Relaxed surfaces of W3SiCo2C (Fd-3m)

Miller indices refer to the conventional cell with roughly a = 10.9 Å. A slab's termination, or an adsorbate's site, needn't be the most stable one. Unless it was free, the lattice is the bulk crystal's, which may come from another functional.

A (111) slab (8 C, 16 Co, 8 Si and 24 W atoms, net moment 23.1 μB), relaxed in r2SCAN with the first 28 atoms held:
56
Lattice="7.7947 0 0 -3.8974 6.7504 0 0 0 26.0541" pbc="T T F"
Co -0.598 1.905 6.17
Co 4.496 1.905 6.17
Co 1.949 6.316 6.17
W 1.949 1.544 6.408
W 0.362 4.291 6.408
W 3.535 4.291 6.408
Co -1.949 5.625 6.684
C 1.949 3.375 7.324
Si 3.902 0.002 7.454
Si 7.791 0.002 7.454
Si 5.846 3.37 7.454
Co 5.846 1.125 8.16
W 0.446 2.508 8.56
W 3.451 2.508 8.56
W 1.949 5.11 8.56
Co 1.949 0.342 8.772
Co -0.679 4.892 8.772
Co 4.576 4.892 8.772
W 4.314 0.241 10.16
W 7.378 0.241 10.16
W 5.846 2.894 10.16
C 0 2.25 10.615
C 3.897 2.25 10.615
Si -1.949 5.625 10.615
C 1.949 5.625 10.615
W 1.949 1.607 11.07
W 0.417 4.259 11.07
W 3.48 4.259 11.07
Co -1.949 4.159 12.469
Co -3.218 6.358 12.469
Co -0.679 6.358 12.469
W -0.422 2.006 12.662
W 4.32 2.006 12.662
W 1.949 6.113 12.662
Co 1.949 3.375 13
Si 1.949 1.116 13.792
C 5.846 1.125 13.828
Si -0.008 4.505 13.792
Si 3.905 4.505 13.792
Co -1.949 5.625 14.573
W 4.339 0.255 14.992
W 7.353 0.255 14.992
W 5.846 2.865 14.992
Co 0.698 2.653 15.071
Co 3.2 2.653 15.071
Co 1.949 4.82 15.071
W 1.949 0.662 16.488
W -0.401 4.732 16.488
W 4.299 4.732 16.488
Si 1.949 3.375 17.01
W -0.549 1.933 17.148
W 4.446 1.933 17.148
W 1.949 6.259 17.148
C -1.949 3.522 17.238
C -3.77 6.677 17.238
C -0.127 6.677 17.238

A (111) slab (8 C, 16 Co, 8 Si and 24 W atoms, net moment 23.2 μB), relaxed in r2SCAN with the first 28 atoms held:
56
Lattice="7.7947 0 0 -3.8974 6.7504 0 0 0 26.0541" pbc="T T F"
C -1.949 3.521 6.317
C -3.771 6.678 6.317
C -0.126 6.678 6.317
W -0.55 1.932 6.401
W 4.448 1.932 6.401
W 1.949 6.261 6.401
Si 1.949 3.375 6.535
W 1.949 0.658 7.063
W -0.404 4.734 7.063
W 4.302 4.734 7.063
Co 0.693 2.651 8.469
Co 3.204 2.651 8.469
Co 1.949 4.825 8.469
W 4.342 0.257 8.567
W 7.35 0.257 8.567
W 5.846 2.861 8.567
Co -1.949 5.625 8.976
Si 1.949 1.125 9.757
C 5.846 1.125 9.757
Si 0 4.5 9.757
Si 3.897 4.5 9.757
Co 1.949 3.375 10.513
W -0.417 2.009 10.893
W 4.314 2.009 10.893
W 1.949 6.107 10.893
Co -1.949 4.163 11.07
Co -3.215 6.357 11.07
Co -0.682 6.357 11.07
W 1.949 1.603 12.477
W 0.414 4.261 12.477
W 3.483 4.261 12.477
C -0.001 2.25 12.937
C 3.898 2.25 12.937
Si -1.949 5.625 12.915
C 1.949 5.626 12.937
W 4.32 0.244 13.392
W 7.372 0.244 13.392
W 5.846 2.888 13.392
Co 1.949 0.339 14.773
Co -0.68 4.893 14.773
Co 4.578 4.893 14.773
W 0.447 2.508 14.991
W 3.45 2.508 14.991
W 1.949 5.109 14.991
Co 5.846 1.125 15.393
Si 3.901 0.002 16.095
Si 7.791 0.002 16.095
Si 5.846 3.371 16.095
C 1.949 3.375 16.228
Co -1.949 5.625 16.86
W 1.949 1.542 17.141
W 0.361 4.292 17.141
W 3.536 4.292 17.141
Co -0.598 1.905 17.381
Co 4.496 1.905 17.381
Co 1.949 6.316 17.381

A (111) slab with N added as an adsorbate (8 C, 16 Co, 1 N, 8 Si and 24 W atoms, net moment 23 μB), relaxed in r2SCAN with the first 28 atoms held:
57
Lattice="7.7947 0 0 -3.8974 6.7504 0 0 0 26.0541" pbc="T T F"
C -1.949 3.521 6.317
C -3.771 6.678 6.317
C -0.126 6.678 6.317
W -0.55 1.932 6.401
W 4.448 1.932 6.401
W 1.949 6.261 6.401
Si 1.949 3.375 6.535
W 1.949 0.658 7.063
W -0.404 4.734 7.063
W 4.302 4.734 7.063
Co 0.693 2.651 8.469
Co 3.204 2.651 8.469
Co 1.949 4.825 8.469
W 4.342 0.257 8.567
W 7.35 0.257 8.567
W 5.846 2.861 8.567
Co -1.949 5.625 8.976
Si 1.949 1.125 9.757
C 5.846 1.125 9.757
Si 0 4.5 9.757
Si 3.897 4.5 9.757
Co 1.949 3.375 10.513
W -0.417 2.009 10.893
W 4.314 2.009 10.893
W 1.949 6.107 10.893
Co -1.949 4.163 11.07
Co -3.215 6.357 11.07
Co -0.682 6.357 11.07
W 1.949 1.601 12.471
W 0.42 4.261 12.482
W 3.478 4.261 12.482
C 0 2.251 12.935
C 3.898 2.251 12.935
Si -1.949 5.62 12.92
C 1.949 5.638 12.938
W 4.306 0.239 13.396
W 7.386 0.239 13.396
W 5.846 2.886 13.384
Co 1.949 0.342 14.788
Co -0.677 4.9 14.783
Co 4.575 4.9 14.783
W 0.418 2.498 14.988
W 3.479 2.498 14.988
W 1.949 5.115 14.981
Co 5.846 1.136 15.372
Si -1.948 3.393 16.094
Si 0.03 6.727 16.118
Si 3.868 6.727 16.119
C 1.949 3.349 16.173
Co -1.948 5.618 16.872
W 1.949 1.501 17.104
W 0.461 4.303 17.243
W 3.437 4.303 17.244
Co -0.575 1.942 17.343
Co 4.473 1.942 17.343
Co 1.949 6.533 17.417
N 1.949 4.895 18.357

A (111) slab with O added as an adsorbate (8 C, 16 Co, 1 O, 8 Si and 24 W atoms, net moment 23.2 μB), relaxed in r2SCAN with the first 28 atoms held:
57
Lattice="7.7947 0 0 -3.8974 6.7504 0 0 0 26.0541" pbc="T T F"
C -1.949 3.521 6.317
C -3.771 6.678 6.317
C -0.126 6.678 6.317
W -0.55 1.932 6.401
W 4.448 1.932 6.401
W 1.949 6.261 6.401
Si 1.949 3.375 6.535
W 1.949 0.658 7.063
W -0.404 4.734 7.063
W 4.302 4.734 7.063
Co 0.693 2.651 8.469
Co 3.204 2.651 8.469
Co 1.949 4.825 8.469
W 4.342 0.257 8.567
W 7.35 0.257 8.567
W 5.846 2.861 8.567
Co -1.949 5.625 8.976
Si 1.949 1.125 9.757
C 5.846 1.125 9.757
Si 0 4.5 9.757
Si 3.897 4.5 9.757
Co 1.949 3.375 10.513
W -0.417 2.009 10.893
W 4.314 2.009 10.893
W 1.949 6.107 10.893
Co -1.949 4.163 11.07
Co -3.215 6.357 11.07
Co -0.682 6.357 11.07
W 1.95 1.604 12.48
W 0.416 4.262 12.48
W 3.485 4.262 12.471
C -0.003 2.248 12.935
C 3.897 2.252 12.937
Si -1.948 5.626 12.921
C 1.95 5.624 12.937
W 4.323 0.246 13.383
W 7.376 0.242 13.393
W 5.846 2.892 13.393
Co 1.933 0.338 14.782
Co -0.689 4.88 14.782
Co 4.572 4.89 14.787
W 0.453 2.512 14.976
W 3.457 2.49 14.991
W 1.936 5.124 14.991
Co 5.837 1.12 15.378
Si -0.003 0.026 16.11
Si -1.928 3.36 16.11
Si -0.012 6.743 16.082
C 1.981 3.394 16.2
Co -1.931 5.635 16.875
W 3.578 4.316 17.118
W 1.927 1.59 17.201
W 0.392 4.249 17.201
Co -0.762 1.81 17.402
Co 4.456 1.895 17.358
Co 1.921 6.287 17.358
O 0.676 2.64 18.386
